Relaxed point defects in ZnMg3O4 (P4/mmm)

Each is one defect in a periodic cell, named by the atoms that it adds and removes. Nearby atoms may have rearranged, and its site needn't be the most stable one. Unless it was free, the lattice is the bulk crystal's, which may come from another functional.

Li in place of one Mg atom (LiMg35O48Zn12, charge +1), loosely relaxed in r2SCAN:
96
Lattice="-5.9726 0 8.4397 -2.9863 5.9726 -8.4397 -2.9863 -5.9726 -8.4397" pbc="T T T"
O -5.631 0.345 -14.215
O -4.837 1.138 -13.093
Mg -8.915 0.017 -12.649
Li -6.113 -0.177 -12.437
Mg -4.493 -1.493 -10.574
O -8.964 -0.005 -10.563
Mg -7.458 1.48 -10.584
O -5.937 2.949 -10.612
Mg -7.464 -1.498 -10.545
O -5.976 -0.003 -10.492
Mg -4.52 1.452 -10.397
Zn -2.998 -2.961 -8.464
Zn -8.933 -0.01 -8.461
O -4.409 -4.537 -8.378
Zn -5.965 -2.99 -8.435
O -7.486 -1.517 -8.44
O -4.473 -1.487 -8.446
Zn -5.993 -0.016 -8.425
Zn -2.984 -0.001 -8.422
O -7.472 1.518 -8.445
O -4.471 1.52 -8.387
Zn -5.978 2.983 -8.431
Zn -2.979 3.001 -8.401
O -4.437 4.5 -8.382
Mg -10.32 1.632 -6.535
Mg -4.472 -4.418 -6.253
O -8.95 -2.995 -6.317
O -5.972 -2.973 -6.326
O -2.976 -2.938 -6.347
Mg -7.456 -1.497 -6.341
Mg -4.479 -1.474 -6.342
O -8.92 0.006 -6.343
O -5.968 0.003 -6.31
O -2.979 0.024 -6.304
Mg -7.45 1.483 -6.337
Mg -4.477 1.486 -6.306
O -5.996 2.962 -6.291
O -2.988 3.058 -6.279
Mg -4.57 4.379 -6.261
Mg -10.394 -1.489 -6.248
Mg -3.074 -3 -4.266
Mg -8.982 -0.085 -4.258
O -7.474 -4.477 -4.228
O -4.573 -4.404 -4.199
Mg -8.951 -3.016 -4.21
Mg -5.993 -2.966 -4.218
O -10.387 -1.592 -4.191
O -7.46 -1.493 -4.225
O -4.482 -1.47 -4.229
Mg -5.984 -0.001 -4.22
Mg -2.989 0 -4.222
O -7.542 1.5 -4.232
O -4.496 1.491 -4.21
O -1.496 1.463 -4.224
Mg -5.971 2.98 -4.193
Mg -2.974 3.007 -4.2
Mg -8.846 3.105 -4.246
O -4.517 4.429 -4.2
O -7.441 4.511 -4.229
O -9.005 0.031 -2.172
O -9.009 2.951 -2.193
Mg -7.445 -4.467 -2.137
O -8.951 -3.001 -2.118
O -5.973 -2.962 -2.131
Mg -7.475 -1.483 -2.119
Mg -4.477 -1.486 -2.129
Mg -1.503 -1.524 -2.147
O -5.987 0.013 -2.136
O -2.97 -0.021 -2.134
Mg -7.498 1.491 -2.12
Mg -4.48 1.486 -2.105
Mg -1.496 1.487 -2.129
O -6.004 2.982 -2.108
O -2.983 2.963 -2.104
Mg -7.449 4.484 -2.118
O -7.469 -4.486 -0.051
Zn -5.936 -2.946 -0.069
O -7.451 -1.473 -0.012
O -4.441 -1.489 -0.012
Zn -5.968 0.016 -0.011
Zn -2.963 0.006 0.004
O -7.486 1.515 -0.001
O -4.461 1.477 0.004
Zn -5.971 2.978 0.013
O -7.528 4.535 0.053
O -5.948 -2.953 2.131
Mg -7.47 -1.461 2.097
Mg -4.463 -1.474 2.092
O -5.954 0.002 2.121
O -2.905 -0.009 2.143
Mg -7.462 1.506 2.118
Mg -4.461 1.496 2.11
O -7.461 -1.566 4.193
Mg -5.961 0.018 4.201
O -5.974 -0.024 6.262
Zn -5.965 0.005 8.279

Li in place of one Mg atom (LiMg77O104Zn26, charge -1), relaxed in r2SCAN:
208
Lattice="8.959 -5.9726 -8.4397 5.9726 8.959 -8.4397 8.959 -5.9726 8.4397" pbc="T T T"
Mg 13.439 1.492 -14.768
Mg 16.425 1.535 -14.767
O 14.888 2.942 -14.746
Mg 11.946 0 -12.655
Mg 14.932 0.006 -12.661
Mg 17.918 0.006 -12.661
O 13.434 1.488 -12.652
O 16.425 1.492 -12.657
Mg 11.952 2.986 -12.661
O 11.949 -2.982 -10.578
O 11.944 0 -10.573
O 14.933 -0.001 -10.575
O 17.917 -0.002 -10.574
Mg 13.441 1.493 -10.553
Mg 16.425 1.498 -10.554
O 11.944 2.987 -10.574
O 14.927 2.982 -10.566
O 8.959 5.971 -10.574
Mg 10.452 -1.503 -10.538
Mg 13.434 -1.498 -10.541
Mg 16.424 -1.493 -10.547
Mg 19.413 -1.493 -10.546
Mg 10.453 1.49 -10.546
Mg 10.453 4.481 -10.548
O 10.451 -4.479 -8.504
Zn 8.986 -5.946 -8.39
O 13.445 -4.479 -8.439
Zn 8.985 -3.013 -8.391
Zn 11.917 -3.014 -8.388
Zn 14.922 -2.984 -8.43
Zn 17.92 -2.988 -8.437
Zn 20.914 -2.988 -8.433
O 10.451 -1.486 -8.439
O 13.444 -1.487 -8.443
O 16.427 -1.494 -8.438
O 19.409 -1.495 -8.439
Zn 8.958 -0.011 -8.431
Zn 11.945 -0.01 -8.432
Zn 14.93 -0.001 -8.441
Zn 17.92 -0.001 -8.44
O 7.466 1.494 -8.439
O 10.452 1.495 -8.439
O 13.437 1.494 -8.438
O 16.424 1.491 -8.437
Zn 8.962 2.985 -8.437
Zn 11.946 2.984 -8.439
Zn 14.93 2.985 -8.442
O 7.468 4.477 -8.439
O 10.453 4.477 -8.439
Zn 8.96 5.982 -8.432
O 7.467 7.458 -8.439
O 11.99 -6.018 -6.306
O 14.942 -5.973 -6.302
O 17.92 -5.972 -6.301
Mg 7.507 -4.48 -6.327
Li 10.443 -4.479 -6.315
Mg 13.395 -4.479 -6.327
Mg 16.418 -4.479 -6.329
Mg 19.411 -4.479 -6.329
O 14.942 -2.985 -6.302
O 17.919 -2.987 -6.301
O 20.895 -2.989 -6.302
O 8.915 -2.944 -6.306
O 11.99 -2.941 -6.306
Mg 7.465 -1.494 -6.328
Mg 10.453 -1.536 -6.328
Mg 13.439 -1.492 -6.328
Mg 16.426 -1.495 -6.329
Mg 19.419 -1.495 -6.328
O 5.971 0 -6.301
O 8.958 0.009 -6.302
O 11.946 0.01 -6.302
O 14.933 0.002 -6.301
O 17.917 -0.001 -6.302
Mg 7.467 1.493 -6.329
Mg 10.452 1.485 -6.329
Mg 13.436 1.493 -6.329
Mg 16.424 1.492 -6.329
O 5.974 2.984 -6.302
O 8.96 2.986 -6.301
O 11.945 2.988 -6.301
Mg 7.467 4.487 -6.329
Mg 10.451 4.479 -6.328
O 5.973 5.963 -6.302
O 8.961 5.962 -6.302
O 13.443 -7.471 -4.212
O 16.425 -7.466 -4.219
O 19.412 -7.465 -4.219
Mg 8.981 -5.951 -4.245
Mg 11.923 -5.95 -4.246
Mg 14.925 -5.973 -4.221
Mg 17.917 -5.974 -4.216
O 7.464 -4.48 -4.217
O 10.452 -4.48 -4.16
O 13.44 -4.479 -4.217
O 16.426 -4.479 -4.217
O 19.41 -4.481 -4.218
Mg 5.979 -2.986 -4.221
Mg 8.981 -3.009 -4.246
Mg 11.923 -3.009 -4.246
Mg 14.925 -2.987 -4.222
Mg 17.919 -2.987 -4.218
O 4.479 -1.494 -4.219
O 7.461 -1.489 -4.213
O 10.452 -1.492 -4.217
O 13.444 -1.489 -4.212
O 16.427 -1.493 -4.218
O 19.411 -1.494 -4.217
Mg 5.973 -0.001 -4.215
Mg 8.959 -0.007 -4.222
Mg 11.946 -0.007 -4.221
Mg 14.931 -0.001 -4.215
Mg 17.919 0 -4.216
O 4.48 1.493 -4.219
O 7.466 1.494 -4.217
O 10.452 1.493 -4.217
O 13.438 1.493 -4.219
O 16.425 1.492 -4.22
Mg 5.973 2.987 -4.216
Mg 8.959 2.986 -4.218
Mg 11.946 2.985 -4.216
Mg 14.93 2.986 -4.215
O 4.48 4.479 -4.219
O 7.467 4.479 -4.217
O 10.453 4.478 -4.218
O 14.931 -8.961 -2.133
O 17.913 -8.955 -2.139
Mg 13.437 -7.464 -2.113
Mg 16.429 -7.471 -2.101
O 11.95 -5.977 -2.127
O 14.932 -5.972 -2.136
O 17.919 -5.971 -2.135
Mg 7.47 -4.479 -2.114
Mg 10.452 -4.479 -2.111
Mg 13.434 -4.48 -2.113
Mg 16.425 -4.481 -2.108
O 5.972 -2.987 -2.135
O 8.954 -2.982 -2.128
O 11.95 -2.982 -2.127
O 14.934 -2.987 -2.135
O 17.919 -2.987 -2.135
Mg 4.474 -1.487 -2.101
Mg 7.466 -1.495 -2.112
Mg 10.453 -1.498 -2.114
Mg 13.438 -1.494 -2.113
Mg 16.425 -1.491 -2.106
O 2.99 -0.003 -2.139
O 5.973 0.002 -2.133
O 8.96 0.001 -2.134
O 11.945 0 -2.136
O 14.934 -0.001 -2.133
Mg 4.471 1.494 -2.098
Mg 7.464 1.492 -2.105
Mg 10.454 1.492 -2.108
Mg 13.444 1.497 -2.102
Mg 16.426 1.502 -2.099
O 5.974 2.986 -2.134
O 8.96 2.986 -2.135
O 11.944 2.986 -2.135
O 14.928 2.982 -2.139
O 16.417 -10.453 0
Zn 14.939 -8.961 0.008
O 13.437 -7.468 0.002
O 16.419 -7.461 -0.004
Zn 11.945 -5.974 -0.003
Zn 14.931 -5.976 -0.002
O 7.463 -4.479 0.002
O 10.452 -4.479 0.004
O 13.441 -4.481 0.002
Zn 5.969 -2.984 -0.001
Zn 8.957 -2.986 -0.003
Zn 11.947 -2.984 -0.003
Zn 14.934 -2.982 0
O 4.484 -1.498 -0.004
O 7.467 -1.492 0.002
O 10.453 -1.492 0.002
O 13.442 -1.494 0.002
Zn 5.961 0.001 0.008
Zn 8.956 -0.002 0
Zn 11.949 0.001 -0.001
Zn 14.934 0.009 0.007
O 7.468 1.494 0.001
O 10.451 1.492 0.001
O 13.434 1.487 -0.004
Zn 2.958 0.029 0.053
O 14.921 -8.959 2.137
Mg 13.439 -7.468 2.111
O 8.958 -5.972 2.137
O 11.944 -5.973 2.137
Mg 7.464 -4.479 2.111
Mg 10.452 -4.479 2.11
Mg 13.44 -4.48 2.11
O 5.974 -2.987 2.139
O 8.959 -2.986 2.137
O 11.947 -2.987 2.136
Mg 4.48 -1.494 2.112
Mg 7.465 -1.491 2.111
Mg 10.453 -1.492 2.111
Mg 13.442 -1.493 2.111
O 11.945 -0.002 2.138
Mg 11.946 -5.974 4.224
O 7.465 -4.479 4.22
O 10.452 -4.479 4.217
Mg 5.972 -2.985 4.225
Mg 8.958 -2.985 4.224
Mg 11.947 -2.986 4.224
Mg 7.474 -4.48 6.34
Mg 10.452 -4.479 6.329

One O vacancy (Mg36O47Zn12, charge +2), loosely relaxed in r2SCAN:
95
Lattice="-5.9726 0 8.4397 -2.9863 5.9726 -8.4397 -2.9863 -5.9726 -8.4397" pbc="T T T"
O -5.938 0.033 -14.778
Mg -5.983 -0.008 -12.632
O -4.482 1.492 -12.596
Mg -7.456 -1.506 -10.555
Mg -4.489 -1.487 -10.551
O -5.992 0 -10.551
Mg -7.474 1.493 -10.552
O -8.995 0.033 -10.541
Mg -4.489 1.493 -10.525
O -4.36 -4.481 -8.443
Zn -5.977 -2.987 -8.445
Zn -3.069 -2.901 -8.442
O -7.456 -1.507 -8.442
O -4.49 -1.48 -8.438
Zn -8.88 -0.089 -8.438
Zn -5.97 -0.001 -8.433
Zn -2.995 0.022 -8.436
O -7.587 1.494 -8.437
O -4.516 1.492 -8.43
Zn -5.969 2.986 -8.433
Zn -2.996 2.963 -8.437
O -4.49 4.466 -8.438
Zn -3.068 5.886 -8.442
Mg -4.472 -4.48 -6.329
O -8.962 -2.974 -6.337
O -5.954 -2.987 -6.33
O -2.952 -3.021 -6.338
Mg -10.455 -1.488 -6.327
Mg -7.458 -1.5 -6.328
Mg -4.488 -1.481 -6.325
O -8.995 0.033 -6.337
O -5.992 0.003 -6.316
O -2.986 -0.01 -6.324
Mg -7.475 1.493 -6.319
Mg -4.489 1.493 -6.324
O -8.996 2.952 -6.337
O -5.992 2.983 -6.315
O -2.986 2.996 -6.325
Mg -4.488 4.467 -6.325
Mg -10.453 1.492 -6.131
O -7.465 -4.48 -4.285
Mg -8.969 -2.98 -4.253
O -4.48 -4.48 -4.221
Mg -5.964 -2.98 -4.249
Mg -2.997 -2.979 -4.193
O -10.448 -1.489 -4.214
O -7.471 -1.498 -4.225
O -4.481 -1.499 -4.221
Mg -8.951 -0.007 -4.189
Mg -5.976 0.004 -4.218
Mg -2.985 0.003 -4.224
O -7.478 1.493 -4.213
O -4.479 1.493 -4.221
Mg -8.951 2.993 -4.189
Mg -5.975 2.982 -4.219
Mg -2.985 2.983 -4.225
O -7.471 4.484 -4.226
O -4.48 4.485 -4.22
Mg -7.467 -4.48 -2.311
O -8.924 -3.02 -2.104
O -6.009 -3.02 -2.102
O -3.006 -2.987 -2.112
Mg -7.466 -1.499 -2.113
Mg -4.47 -1.481 -2.116
Mg -1.503 -1.5 -2.112
O -8.958 -0.012 -2.104
O -5.974 -0.01 -2.117
O -2.969 0.003 -2.126
Mg -7.465 1.493 -2.108
Mg -4.47 1.493 -2.117
Mg -1.486 1.492 -2.122
O -8.957 2.999 -2.104
O -5.974 2.996 -2.118
O -2.968 2.983 -2.127
Mg -7.465 4.485 -2.113
Zn -5.894 -2.898 0.001
O -7.47 -1.599 -0.001
O -4.469 -1.481 -0.003
Zn -5.965 0.015 -0.006
Zn -2.99 0.001 -0.005
O -7.465 1.492 -0.002
O -4.448 1.493 -0.011
Zn -5.966 2.97 -0.006
O -7.468 4.584 -0.001
Mg -7.469 -1.499 2.112
Mg -4.472 -1.487 2.111
O -5.976 -0.013 2.102
O -2.969 0 2.11
Mg -7.467 1.493 2.106
Mg -4.473 1.493 2.084
O -7.462 -1.498 4.225
Mg -5.983 -0.008 4.188
Mg -2.977 -0.007 4.191
O -7.456 1.492 4.211
O -5.937 0.033 6.337

One Zn vacancy (Mg36O48Zn11, charge -2), relaxed in r2SCAN:
95
Lattice="-5.9726 0 8.4397 -2.9863 5.9726 -8.4397 -2.9863 -5.9726 -8.4397" pbc="T T T"
O -5.971 -0.001 -14.637
Mg -5.971 -0.002 -12.647
O -8.956 -0.002 -10.573
O -5.969 -0.001 -10.578
Mg -7.473 -1.497 -10.548
Mg -4.476 -1.508 -10.544
Mg -7.474 1.493 -10.548
Mg -4.474 1.503 -10.544
O -4.573 -4.394 -8.44
Zn -2.986 -3.103 -8.439
Zn -5.976 -2.975 -8.441
O -7.443 -1.489 -8.44
O -4.465 -1.48 -8.441
Zn -9.073 -0.002 -8.44
Zn -5.975 -0.001 -8.44
O -7.442 1.488 -8.441
O -4.464 1.477 -8.441
Zn -5.975 2.975 -8.44
Zn -2.987 3.102 -8.439
O -4.572 4.393 -8.441
Mg -4.435 -4.522 -6.375
Mg -10.496 -1.452 -6.378
Mg -10.496 1.451 -6.378
Mg -4.435 4.519 -6.376
O -8.951 -2.993 -6.286
O -5.981 -2.978 -6.288
O -2.987 -2.99 -6.301
Mg -7.477 -1.492 -6.333
Mg -4.477 -1.506 -6.337
O -8.959 0 -6.302
O -5.969 -0.002 -6.297
O -2.987 -0.002 -6.295
Mg -7.475 1.49 -6.333
Mg -4.477 1.503 -6.337
O -8.949 2.988 -6.286
O -5.98 2.975 -6.287
O -2.986 2.987 -6.3
O -7.46 -4.476 -4.233
O -4.485 -4.48 -4.211
Mg -8.966 -2.994 -4.22
Mg -5.971 -3.001 -4.22
Mg -2.98 -2.994 -4.219
O -10.442 -1.5 -4.21
O -7.466 -1.494 -4.219
O -4.479 -1.491 -4.224
O -1.503 -1.5 -4.234
Mg -8.966 -0.002 -4.22
Mg -5.974 -0.001 -4.22
Mg -2.977 -0.003 -4.222
O -10.44 1.497 -4.21
O -7.468 1.489 -4.219
O -4.476 1.487 -4.223
O -1.504 1.496 -4.234
Mg -8.964 2.991 -4.22
Mg -5.97 2.994 -4.22
Mg -2.982 2.992 -4.219
O -7.458 4.474 -4.231
O -4.487 4.478 -4.211
O -5.967 -2.98 -2.152
O -2.992 -2.993 -2.154
O -5.966 2.977 -2.152
O -2.992 2.987 -2.154
Mg -7.509 -4.526 -2.068
O -8.956 -2.992 -2.138
Mg -7.467 -1.506 -2.105
Mg -4.469 -1.497 -2.11
Mg -1.45 -1.452 -2.065
O -8.956 -0.003 -2.147
O -5.972 -0.003 -2.143
O -2.99 -0.001 -2.142
Mg -1.449 1.448 -2.064
Mg -7.467 1.501 -2.106
Mg -4.471 1.492 -2.109
O -8.956 2.988 -2.138
Mg -7.51 4.521 -2.068
O -7.372 -4.396 -0.003
Zn -5.969 -2.976 0
O -7.479 -1.48 -0.002
O -4.503 -1.489 -0.002
Zn -8.958 -0.002 -0.001
Zn -5.97 -0.001 0.001
Zn -2.874 -0.001 -0.002
O -7.479 1.477 -0.002
O -4.501 1.488 -0.002
Zn -5.969 2.975 0
O -7.373 4.393 -0.002
Mg -7.468 -1.508 2.1
Mg -4.469 -1.494 2.105
O -5.976 -0.002 2.141
O -2.985 -0.001 2.132
Mg -7.469 1.504 2.099
Mg -4.47 1.491 2.105
Mg -5.971 -0.002 4.209
Mg -2.987 0 4.219
O -5.974 -0.002 6.197

One interstitial O atom (Mg36O49Zn12, charge -2), loosely relaxed in r2SCAN:
97
Lattice="-5.9726 0 8.4397 -2.9863 5.9726 -8.4397 -2.9863 -5.9726 -8.4397" pbc="T T T"
O -6.283 0.002 -14.515
O -4.498 -1.488 -12.664
Mg -8.957 0 -12.65
O -4.498 1.486 -12.664
Mg -6.005 -0.001 -12.629
Mg -4.482 -1.49 -10.575
O -8.961 -0.001 -10.569
O -5.978 -0.001 -10.565
Mg -4.483 1.489 -10.575
Mg -7.48 -1.518 -10.546
Mg -7.48 1.518 -10.547
Zn -8.9 0.002 -8.491
O -4.518 -4.482 -8.446
Zn -5.972 -2.986 -8.437
Zn -3.021 -2.928 -8.441
O -7.429 -1.491 -8.438
O -4.477 -1.498 -8.441
Zn -5.966 -0.001 -8.425
O -7.431 1.489 -8.438
O -4.478 1.496 -8.441
Zn -3.025 2.925 -8.442
Zn -5.973 2.986 -8.437
O -4.518 4.482 -8.446
O -10.457 -0.001 -7.551
Mg -10.458 -1.463 -6.365
Mg -10.463 1.455 -6.357
Mg -4.507 -4.484 -6.293
O -8.948 -2.997 -6.281
O -5.971 -2.985 -6.298
O -2.999 -2.977 -6.286
Mg -7.44 -1.485 -6.291
Mg -4.455 -1.488 -6.31
O -5.886 -0.001 -6.305
O -2.98 -0.001 -6.292
Mg -7.441 1.484 -6.29
Mg -4.456 1.487 -6.309
O -8.948 2.995 -6.281
O -5.971 2.984 -6.298
O -3 2.976 -6.286
Mg -4.505 4.485 -6.294
O -8.66 -0.001 -6.064
O -7.472 -4.483 -4.211
O -4.522 -4.444 -4.161
Mg -8.966 -2.96 -4.231
Mg -5.961 -2.972 -4.205
Mg -2.988 -2.999 -4.224
O -7.415 -1.524 -4.164
O -4.454 -1.48 -4.227
O -1.499 -1.491 -4.227
Mg -8.927 -0.002 -4.175
Mg -5.971 0 -4.209
Mg -2.976 -0.001 -4.23
O -7.415 1.523 -4.164
O -4.454 1.479 -4.226
O -1.499 1.489 -4.228
Mg -8.965 2.959 -4.23
Mg -5.961 2.972 -4.205
Mg -2.988 2.998 -4.225
O -4.522 4.444 -4.161
O -7.472 4.481 -4.21
O -9.023 -2.944 -2.219
O -5.906 -2.937 -2.189
O -9.023 2.943 -2.218
O -5.906 2.937 -2.188
Mg -7.472 -4.433 -2.144
O -2.983 -2.984 -2.131
Mg -7.453 -1.516 -2.084
Mg -4.469 -1.486 -2.132
Mg -1.489 -1.515 -2.127
O -8.969 -0.001 -2.135
O -5.942 0 -2.136
O -2.98 0 -2.141
Mg -7.453 1.514 -2.083
Mg -4.469 1.485 -2.132
Mg -1.489 1.514 -2.127
O -2.984 2.984 -2.132
Mg -7.472 4.431 -2.139
O -7.471 -3.985 -0.278
O -7.474 3.981 -0.271
Zn -0.07 0.001 -0.058
Zn -5.942 -2.93 0.004
O -4.476 -1.496 0.007
O -7.461 -1.376 0.018
Zn -8.948 -0.002 -0.002
Zn -5.975 0 0.001
Zn -2.991 0 0.014
O -7.463 1.372 0.018
O -4.476 1.496 0.006
Zn -5.94 2.93 0.002
Mg -7.466 -1.495 2.1
Mg -4.498 -1.491 2.138
O -3.072 0 2.142
Mg -7.467 1.492 2.099
Mg -4.498 1.49 2.138
O -5.973 -0.001 2.163
Mg -5.98 -0.001 4.221
O -5.989 -0.001 6.292

One interstitial O atom (Mg36O49Zn12, charge -1, atomic moments summing to 0.9 μB), relaxed in r2SCAN:
97
Lattice="-5.9726 0 8.4397 -2.9863 5.9726 -8.4397 -2.9863 -5.9726 -8.4397" pbc="T T T"
O -6.089 0.072 -14.603
O -4.509 1.496 -12.662
O -4.486 -1.485 -12.621
Mg -5.994 0.032 -12.626
O -5.954 -2.978 -10.568
Mg -7.477 -1.51 -10.555
O -8.96 0.012 -10.572
O -5.984 0.012 -10.556
Mg -7.47 1.525 -10.554
Mg -4.486 1.5 -10.572
Mg -4.477 -1.481 -10.549
Zn -8.845 0.083 -8.475
O -4.505 -4.461 -8.436
Zn -5.961 -2.969 -8.43
Zn -2.983 -2.941 -8.426
O -7.442 -1.483 -8.426
O -4.479 -1.484 -8.431
Zn -5.958 0.003 -8.426
O -7.443 1.51 -8.429
O -4.499 1.499 -8.432
Zn -3.095 2.922 -8.396
Zn -5.983 3.004 -8.432
O -4.502 4.492 -8.434
O -10.454 -0.647 -7.908
Mg -10.461 1.434 -6.372
Mg -4.489 -4.449 -6.288
O -8.954 -2.97 -6.274
O -5.983 -2.965 -6.291
O -3.009 -2.957 -6.288
Mg -4.479 -1.476 -6.304
Mg -7.478 -1.448 -6.293
O -5.953 0.015 -6.296
O -2.998 0.004 -6.287
Mg -7.46 1.515 -6.287
Mg -4.474 1.494 -6.308
O -8.946 3.013 -6.288
O -5.962 3.005 -6.303
O -2.986 3.003 -6.287
Mg -4.466 4.526 -6.304
Mg -10.45 -1.463 -6.203
O -8.854 0.067 -6.15
Mg -5.97 -5.95 -4.21
O -7.468 -4.462 -4.2
O -4.511 -4.44 -4.181
Mg -8.952 -2.97 -4.199
Mg -5.977 -2.96 -4.196
Mg -2.985 -2.978 -4.224
O -7.452 -1.487 -4.188
O -4.478 -1.477 -4.21
O -1.506 -1.47 -4.232
Mg -8.938 0.042 -4.171
Mg -5.974 0.02 -4.198
Mg -2.981 0.005 -4.224
O -7.434 1.522 -4.194
O -4.45 1.485 -4.239
Mg -8.983 2.973 -4.244
Mg -5.951 2.986 -4.229
Mg -2.99 2.995 -4.212
O -7.461 4.501 -4.236
O -4.482 4.494 -4.207
O -9.055 2.949 -2.257
O -5.867 2.945 -2.243
Mg -7.47 4.472 -2.216
Mg -7.468 -4.447 -2.08
O -8.974 -2.965 -2.146
O -5.959 -2.959 -2.133
O -3.003 -2.972 -2.125
Mg -7.46 -1.469 -2.094
Mg -4.477 -1.481 -2.116
Mg -1.485 -1.508 -2.127
O -8.97 0.004 -2.127
O -5.948 0.003 -2.132
O -2.978 0.009 -2.132
Mg -4.468 1.494 -2.134
Mg -1.495 1.515 -2.127
Mg -7.457 1.567 -2.059
O -7.465 3.707 -0.485
O -7.469 -4.245 -0.032
Zn -5.977 -2.942 0.019
O -7.464 -1.476 0.009
O -4.478 -1.48 0.011
Zn -8.95 -0.02 0.005
Zn -5.974 -0.017 0.007
Zn -2.997 0.005 0.01
Zn -0.118 0.086 -0.038
O -7.461 1.301 0.041
O -4.455 1.499 0.013
Zn -5.864 2.921 0.049
Mg -7.47 -1.488 2.112
Mg -4.483 -1.473 2.131
O -3.007 0.023 2.145
Mg -7.465 1.493 2.097
Mg -4.479 1.502 2.144
O -5.959 0.011 2.165
Mg -5.981 0.016 4.219
O -7.465 1.507 4.219
O -5.978 0.013 6.295

One interstitial Mg atom (Mg37O48Zn12, charge +2), loosely relaxed in r2SCAN:
97
Lattice="-5.9726 0 8.4397 -2.9863 5.9726 -8.4397 -2.9863 -5.9726 -8.4397" pbc="T T T"
O -5.904 -0.001 -14.82
O -4.49 -1.5 -12.61
Mg -5.968 -0.001 -12.64
O -4.49 1.499 -12.61
Mg -7.424 -1.572 -10.624
O -8.946 -0.001 -10.56
Mg -7.424 1.57 -10.624
Mg -4.467 -1.496 -10.535
O -6.001 -0.001 -10.522
Mg -4.467 1.495 -10.534
Zn -8.359 -0.002 -8.731
O -4.527 -4.4 -8.42
Zn -5.973 -2.991 -8.424
O -7.423 -1.592 -8.415
O -4.458 -1.505 -8.425
Zn -5.8 -0.001 -8.407
O -4.458 1.504 -8.425
O -7.423 1.591 -8.414
Zn -5.971 2.992 -8.424
O -4.526 4.401 -8.42
Mg -10.402 -0.001 -7.628
Mg -4.496 -4.45 -6.312
O -8.95 -3.022 -6.251
O -5.977 -2.987 -6.282
O -3.002 -2.952 -6.263
Mg -7.459 -1.518 -6.302
Mg -4.481 -1.492 -6.301
O -9.002 -0.002 -6.341
O -5.992 -0.001 -6.324
O -2.996 -0.001 -6.288
Mg -7.459 1.515 -6.3
Mg -4.481 1.49 -6.301
O -8.951 3.018 -6.251
O -5.978 2.984 -6.283
O -3.002 2.95 -6.263
Mg -4.496 4.448 -6.313
Mg -10.458 -1.763 -6.107
Mg -10.459 1.76 -6.109
O -7.454 -4.493 -4.188
O -4.464 -4.49 -4.232
Mg -8.924 -3.016 -4.168
Mg -5.982 -2.976 -4.213
Mg -3.02 -2.945 -4.192
O -7.481 -1.486 -4.216
O -4.491 -1.482 -4.2
O -1.495 -1.49 -4.205
Mg -8.957 -0.001 -4.187
Mg -5.982 -0.001 -4.206
Mg -2.999 -0.002 -4.205
O -7.481 1.483 -4.215
O -4.49 1.479 -4.2
O -1.495 1.486 -4.205
Mg -3.019 2.943 -4.192
Mg -8.923 3.013 -4.168
Mg -5.982 2.972 -4.213
O -7.454 4.49 -4.188
O -4.464 4.487 -4.233
Mg -1.533 -1.551 -2.161
Mg -1.533 1.549 -2.161
Mg -7.456 -4.453 -2.096
O -8.963 -2.99 -2.125
O -5.963 -2.984 -2.137
O -2.991 -2.979 -2.139
Mg -7.466 -1.486 -2.1
Mg -4.501 -1.482 -2.1
O -8.966 -0.001 -2.116
O -5.978 -0.001 -2.118
O -2.973 -0.001 -2.09
Mg -7.466 1.485 -2.099
Mg -4.501 1.48 -2.1
O -8.963 2.989 -2.125
O -5.963 2.982 -2.139
O -2.991 2.977 -2.14
Mg -7.456 4.451 -2.095
Zn -0.527 0 -0.245
O -7.465 -4.343 -0.008
Zn -8.954 -2.948 0.007
Zn -5.976 -2.942 0.011
O -7.464 -1.477 0.022
O -4.5 -1.499 0.018
Zn -8.928 -0.001 0.01
Zn -5.996 -0.001 0.014
Zn -3.132 -0.001 0.026
O -7.464 1.477 0.022
O -4.5 1.497 0.018
Zn -8.954 2.948 0.007
Zn -5.975 2.942 0.011
O -7.465 4.342 -0.008
Mg -4.485 -1.494 2.142
Mg -7.465 -1.44 2.132
O -2.966 -0.001 2.123
Mg -7.465 1.439 2.132
Mg -4.484 1.492 2.141
O -5.964 -0.001 2.159
Mg -5.967 -0.002 4.234
Mg -2.985 -0.001 4.218
O -5.972 -0.001 6.331
